Relaxed surfaces of SrGa2S4 (Fddd)

Miller indices refer to the conventional cell with roughly a = 20.7 Å, b = 20.4 Å, c = 12.1 Å. A slab's termination, or an adsorbate's site, needn't be the most stable one. Unless it was free, the lattice is the bulk crystal's, which may come from another functional.

A (110) slab (32 Ga, 64 S and 16 Sr atoms), relaxed in r2SCAN with the first 40 atoms held:
112
Lattice="12.2536 0 0 0 14.722 0 0 0 29.2386" pbc="T T F"
Ga 7.178 0.771 12.002
Ga 5.076 8.132 12.002
Ga 1.513 0.191 12.616
Ga 10.741 7.552 12.616
Sr 4.595 3.681 12.794
Sr 10.722 3.681 12.794
Sr 1.532 11.042 12.794
Sr 7.659 11.042 12.794
Ga 1.513 7.17 12.973
Ga 10.741 14.531 12.973
Ga 7.178 6.59 13.587
Ga 5.076 13.951 13.587
S 9.373 6.263 13.946
S 2.88 13.624 13.946
S 6.14 1.229 13.998
S 12.239 1.22 13.999
S 0.015 8.581 13.999
S 6.113 8.59 13.998
S 2.986 5.975 14.179
S 9.267 13.336 14.179
S 6.204 5.113 15.059
S 6.05 12.474 15.059
S 3.05 2.528 15.27
S 9.205 2.528 15.279
S 3.048 9.889 15.279
S 9.204 9.889 15.27
S 12.071 4.886 15.353
S 0.183 12.247 15.353
Ga 2.013 4.534 15.687
Ga 10.241 11.895 15.687
Ga 7.677 3.932 16.279
Ga 4.576 11.293 16.279
Sr 7.659 0.051 16.448
Sr 4.595 7.412 16.448
Sr 1.532 0.103 16.5
Sr 10.722 7.464 16.5
Ga 10.703 3.583 16.669
Ga 1.551 10.944 16.669
Ga 4.114 2.981 17.261
Ga 8.139 10.342 17.261
S 3.25 2.311 7.913
S 9.452 2.421 7.863
S 6.454 4.682 7.901
S 9.003 9.672 7.913
S 2.802 9.782 7.863
S 5.799 12.043 7.901
S 11.071 6.097 8.028
S 1.182 13.458 8.028
Ga 4.666 3.797 8.833
Ga 7.588 11.158 8.833
Ga 10.679 4.121 8.904
Ga 1.574 11.482 8.904
Ga 7.813 3.273 9.149
Ga 4.44 10.634 9.149
Sr 11.009 0.028 9.158
Sr 8.2 7.007 9.179
Sr 1.245 7.389 9.158
Sr 4.054 14.368 9.179
Ga 2.087 2.846 9.821
Ga 10.167 10.207 9.821
S 12.142 2.708 10.082
S 0.111 10.069 10.082
S 3.18 4.842 10.215
S 9.074 12.203 10.215
S 6.187 2.136 10.297
S 6.067 9.497 10.297
S 9.052 4.575 10.563
S 3.201 11.936 10.563
S 2.972 1.415 11.426
S 9.282 8.776 11.426
S 9.378 1.093 11.63
S 12.25 6.134 11.614
S 6.16 6.155 11.584
S 2.875 8.454 11.63
S 0.004 13.495 11.614
S 6.093 13.516 11.584
S 6.293 2.612 17.591
S 3.087 4.996 17.649
S 5.961 9.973 17.591
S 9.167 12.357 17.649
S 9.171 4.949 17.689
S 3.083 12.31 17.689
S 12.199 2.412 17.878
S 0.055 9.773 17.878
S 6.259 6.445 18.716
S 5.995 13.806 18.716
S 3.151 1.528 18.891
S 9.102 8.889 18.891
S 12.179 6.341 19.075
S 0.075 13.702 19.075
S 9.04 1.147 19.233
S 3.214 8.508 19.233
Ga 11.246 1.023 19.451
Ga 1.007 8.384 19.451
Ga 4.728 0.362 20.102
Sr 1.707 3.96 20.069
Ga 7.525 7.723 20.102
Sr 10.547 11.321 20.069
Sr 7.009 3.956 20.197
Sr 5.245 11.317 20.197
Ga 4.617 7.009 20.342
Ga 7.636 14.37 20.342
Ga 10.699 7.31 20.489
Ga 1.555 14.671 20.489
S 4.178 5.038 21.229
S 8.076 12.399 21.229
S 0.232 1.544 21.347
S 12.022 8.905 21.347
S 6.307 1.247 21.421
S 8.919 6.373 21.365
S 5.947 8.608 21.421
S 3.334 13.734 21.365

A (211) slab (48 Ga, 96 S and 24 Sr atoms), relaxed in r2SCAN:
168
Lattice="11.9849 0 0 -0.5433 29.769 0 0 0 25.6669" pbc="T T F"
S 2.933 1.661 7.617
S 2.626 16.564 7.677
S 5.42 13.737 7.774
S 5.187 28.617 7.762
S 11.497 13.575 7.947
S 11.282 28.475 7.945
S 8.691 1.164 7.967
S 8.386 16.066 8.016
S 10.676 8.087 8.336
S 1.354 10.484 8.31
S 9.85 23 8.345
S 1.022 25.386 8.33
S 4.651 8.193 8.433
S 7.38 10.531 8.402
S 3.879 23.101 8.424
S 7.062 25.406 8.437
Ga 4.234 0.353 8.715
Ga 0.86 8.471 8.737
Ga 3.927 15.227 8.74
Ga 6.824 8.522 8.773
Ga 7.709 23.425 8.834
Ga 10.444 0.185 8.872
Ga 10.132 15.052 8.901
Ga 1.715 23.449 8.854
Sr 10.31 11.055 9.099
Sr 4.266 11.238 9.091
Sr 10.099 25.974 9.114
Sr 4.043 26.157 9.092
Ga 6.676 29.562 9.138
Ga 6.913 14.668 9.155
Sr 1.571 3.483 9.284
Sr 1.211 18.385 9.308
Sr 7.441 3.574 9.368
Sr 7.083 18.468 9.396
S 10.456 4.376 9.685
S 4.495 4.457 9.723
S 7.666 6.688 9.71
S 4.151 19.35 9.703
S 10.133 19.275 9.672
S 1.67 6.677 9.753
S 0.9 21.592 9.764
S 6.872 21.597 9.766
Ga 9.972 6.636 9.884
Ga 3.966 6.693 9.946
Ga 0.663 13.952 9.903
Ga 10.588 21.544 9.88
Ga 4.565 21.603 9.932
Ga 0.431 28.87 9.905
S 2.844 13.759 10.223
S 2.609 28.688 10.236
S 5.857 1.232 10.276
S 5.559 16.092 10.316
S 11.858 1.126 10.373
S 8.582 13.566 10.372
S 11.573 15.978 10.394
S 8.337 28.48 10.38
S 11.735 12.496 11.462
S -0.501 27.427 11.475
S 2.874 9.943 11.629
S 2.58 24.838 11.629
S 8.888 9.94 11.656
S 5.634 12.283 11.69
S 8.606 24.831 11.659
S 5.373 27.181 11.707
Ga 10.977 4.585 11.926
Ga 9.758 19.448 11.942
Ga 7.581 26.866 11.944
Ga 4.964 4.615 11.966
Ga 7.835 11.962 11.966
Ga 3.769 19.473 11.967
S 10.485 6.816 12.12
S 10.151 21.694 12.14
S 1.271 4.372 12.186
S 7.257 4.402 12.225
S 4.486 6.846 12.186
S 1.477 19.237 12.216
S 7.471 19.252 12.243
S 4.153 21.718 12.2
Ga 1.356 11.389 12.588
Ga 1.074 26.281 12.593
Sr 4.555 0.017 12.757
Sr 7.486 7.457 12.804
Sr 4.214 14.867 12.75
Sr 7.154 22.313 12.798
Sr 10.552 0.005 12.869
Sr 1.507 7.451 12.917
Sr 10.22 14.861 12.863
Sr 1.166 22.301 12.91
Ga 4.364 10.929 13.079
Ga 4.103 25.805 13.074
S 10.235 3.065 13.424
S 10.449 17.915 13.442
S 1.568 0.599 13.467
S 7.555 0.623 13.527
S 4.244 3.08 13.45
S 1.234 15.472 13.481
S 7.22 15.501 13.547
S 4.45 17.946 13.481
Ga 1.952 2.844 13.7
Ga 7.948 2.869 13.725
Ga 9.87 10.355 13.701
Ga 0.756 17.702 13.701
Ga 6.729 17.732 13.741
Ga 9.582 25.22 13.723
S 0.087 10.034 13.977
S 2.847 12.375 14.038
S 8.818 12.378 14.011
S -0.196 24.906 13.96
S 2.597 27.248 14.038
S 8.556 27.256 14.008
S 5.971 9.821 14.205
S 5.679 24.659 14.192
S 6.133 6.34 15.273
S 9.124 8.751 15.295
S 5.848 21.191 15.294
S 8.825 23.606 15.287
S 0.162 6.225 15.351
S 2.877 8.559 15.444
S -0.136 21.086 15.391
S 2.568 23.398 15.431
Ga 1.156 0.714 15.735
Ga 1.755 15.625 15.721
Ga 7.118 0.774 15.787
Ga 5.058 8.366 15.764
Ga 7.734 15.681 15.783
Ga 4.747 23.216 15.762
S 4.821 0.725 15.903
S 10.834 0.72 15.901
S 4.05 15.64 15.914
S 1.226 17.86 15.944
S 1.569 2.968 15.964
S 7.573 3.042 15.995
S 10.039 15.63 15.957
S 7.25 17.941 15.982
Sr 10.622 3.85 16.271
Sr 10.265 18.744 16.299
Sr 4.51 3.933 16.359
Sr 4.15 18.835 16.383
Ga 10.793 7.649 16.512
Ga 10.486 22.525 16.529
Sr 1.455 11.08 16.576
Sr 7.396 11.263 16.568
Sr 1.135 25.93 16.575
Sr 7.063 26.112 16.553
Ga 7.574 7.265 16.766
Ga 7.261 22.133 16.795
Ga 3.462 28.638 16.813
Ga 9.453 28.661 16.833
Ga 1.794 7.09 16.927
Ga 4.861 13.847 16.93
Ga 10.881 13.796 16.894
Ga 1.487 21.965 16.952
S 1.07 14.124 17.234
S 10.1 26.68 17.23
S 1.298 28.986 17.243
S 10.326 11.787 17.265
S 7.03 14.231 17.33
S 4.155 26.7 17.336
S 7.312 29.087 17.322
S 4.366 11.833 17.357
S 9.32 6.251 17.651
S 6.209 8.742 17.72
S 9.015 21.154 17.7
S 5.881 23.611 17.722
S 0.3 8.581 17.893
S -0.01 23.469 17.905
S 3.095 5.754 17.99
S 2.788 20.656 18.05

A (100) slab (16 Ga, 32 S and 8 Sr atoms), relaxed in r2SCAN with the first 12 atoms held:
56
Lattice="11.9849 0 0 -5.7208 10.5314 0 0 0 25.9553" pbc="T T F"
S 7.572 2.642 12.044
S 4.685 7.889 12.044
S 1.573 2.644 12.05
S -1.301 7.887 12.05
Sr 0.136 5.266 12.922
Sr 2.996 0 12.959
Sr 8.989 0 12.996
Sr 6.128 5.266 12.959
S 5.999 0.012 13.868
S 9.123 5.249 13.874
S 3.134 5.282 13.874
S 6.257 10.52 13.868
Sr 8.989 0 8.265
Sr 0.136 5.266 8.276
S 7.575 2.545 8.583
S 1.512 2.705 8.566
S -1.241 7.826 8.566
S 4.682 7.986 8.583
S 4.313 1.048 10.335
Ga 0.124 2.326 10.342
Ga 3.081 2.952 10.301
Ga 8.435 3.84 10.288
S 4.62 4.58 10.26
S 7.636 5.951 10.26
Ga 3.821 6.692 10.288
Ga -2.809 7.58 10.301
Ga 0.147 8.205 10.342
S -4.041 9.484 10.335
Ga 6.47 1.532 10.368
S -1.299 4.151 10.433
S 1.571 6.38 10.433
Ga 5.787 9 10.368
S 10.629 0.639 10.455
S 1.628 9.892 10.455
S 3.291 1.799 15.451
S 6.351 3.526 15.498
S 5.906 7.006 15.498
S -3.019 8.732 15.451
Ga 5.573 1.422 15.578
Ga -0.444 1.477 15.614
S 9.28 1.651 15.621
S 0.253 3.609 15.625
Ga 8.679 3.778 15.57
Ga 2.49 3.925 15.614
Ga -2.218 6.606 15.614
Ga 3.578 6.753 15.57
S 0.019 6.922 15.625
S 2.976 8.88 15.621
Ga 0.716 9.054 15.614
Ga 6.684 9.109 15.578
S 5.895 0.013 17.35
S 3.213 5.277 17.338
S 9.044 5.254 17.338
S -5.624 10.518 17.35
Sr 2.996 0 17.61
Sr 6.128 5.266 17.685

A (311) slab (32 Ga, 64 S and 16 Sr atoms), relaxed in r2SCAN with the first 39 atoms held:
112
Lattice="11.9849 0 0 2.5887 18.9786 0 0 0 27.7519" pbc="T T F"
S 8.958 7.487 11.699
S 4.447 16.69 11.837
S 2.782 7.144 11.927
S 10.44 16.714 11.873
Sr 4.562 2.16 12.016
Sr 10.555 2.181 12.047
Ga 6.738 16.506 11.972
Ga 12.731 16.519 11.991
Ga 4.994 6.807 12.139
Ga 10.497 6.113 12.593
Ga 1.488 5.546 12.96
Ga 6.991 4.852 13.413
Sr 1.43 9.478 13.506
Sr 7.423 9.499 13.537
S 9.203 4.515 13.626
Ga 7.835 14.132 13.581
Ga 13.828 14.119 13.562
S 4.134 13.923 13.68
S 10.127 13.947 13.716
S 3.027 4.172 13.854
S 6.006 6.772 14.209
S 11.992 6.774 14.215
S 7.285 16.283 14.194
S 13.281 16.256 14.212
S 3.145 0.489 14.273
S 9.131 0.483 14.269
S 4.433 9.973 14.269
S 10.412 9.992 14.256
S 6.098 3.08 14.581
S 13.122 12.337 14.736
S 11.907 2.737 14.81
S 7.13 12.361 14.772
Ga 4.84 12.156 14.878
Ga 10.832 12.16 14.884
Ga 2.134 2.411 15.039
Sr 4.291 16.776 14.965
Sr 10.283 16.797 14.996
Ga 7.637 1.726 15.504
Ga 10.612 1.168 15.885
S 7.215 3.751 7.826
S 1.325 3.789 7.87
Sr 13.184 18.641 8.075
S 10.494 6.204 8.183
S 4.485 6.144 8.296
S 2.611 9.42 8.307
Ga 5.05 4.091 8.378
Ga 11.194 4.216 8.385
S 4.108 18.796 8.391
S 10.277 18.774 8.413
S 8.697 9.213 8.468
S 11.8 12.203 8.728
S 4.32 2.097 8.926
Ga 2.053 1.992 9.036
Ga 7.895 2.007 9.049
S 10.228 2.314 9.018
S 5.57 11.593 8.965
Sr 7.52 6.518 9.11
Sr 1.532 6.732 9.113
Ga 13.103 10.699 9.557
Ga 7.308 10.448 9.69
Ga 4.098 10.029 9.865
Ga 9.862 9.215 10.45
Ga 3.813 18.505 10.648
Ga 9.663 18.466 10.627
Sr 10.37 13.631 10.725
S 12.038 8.989 10.756
Sr 4.311 13.693 10.768
S 7.41 18.264 10.774
S 5.746 8.714 10.876
S 13.483 18.327 10.904
S 1.576 1.688 11.289
S 7.523 1.674 11.281
S 6.002 4.919 11.346
S 11.985 4.905 11.333
S 8.737 11.089 11.329
S 2.738 11.213 11.266
S 7.287 14.342 11.339
S 13.313 14.408 11.319
Ga 4.017 0.488 16.407
Sr 4.451 5.08 16.414
Sr 10.508 5.072 16.383
S 6.283 0.135 16.515
Ga 4.003 9.682 16.518
Ga 10.013 9.659 16.494
S 1.703 9.594 16.68
S 7.703 9.574 16.677
S 2.804 18.846 16.747
S 3.12 2.422 17.127
S 10.417 11.823 17.138
S 4.429 11.865 17.149
S 9.115 2.36 17.193
Ga 6.855 7.592 17.2
Ga 12.873 7.601 17.213
S 9.006 15.053 17.19
S 3.052 15.194 17.173
S 1.533 5.58 17.349
S 7.515 5.57 17.28
S 11.77 17.168 17.648
S 5.989 17.531 17.595
S 4.706 7.914 17.714
S 10.701 7.882 17.674
Sr 7.46 12.57 17.703
Sr 13.359 12.705 17.767
Ga 13.988 17.123 18.005
Ga 7.611 16.227 18.556
Ga 10.61 15.539 18.898
Ga 4.43 15.93 18.867
Sr 7.797 0.277 18.96
S 6.171 14.691 19.5
S 11.829 14.021 19.784
S 2.987 17.115 20.033
S 9.12 16.924 20.099
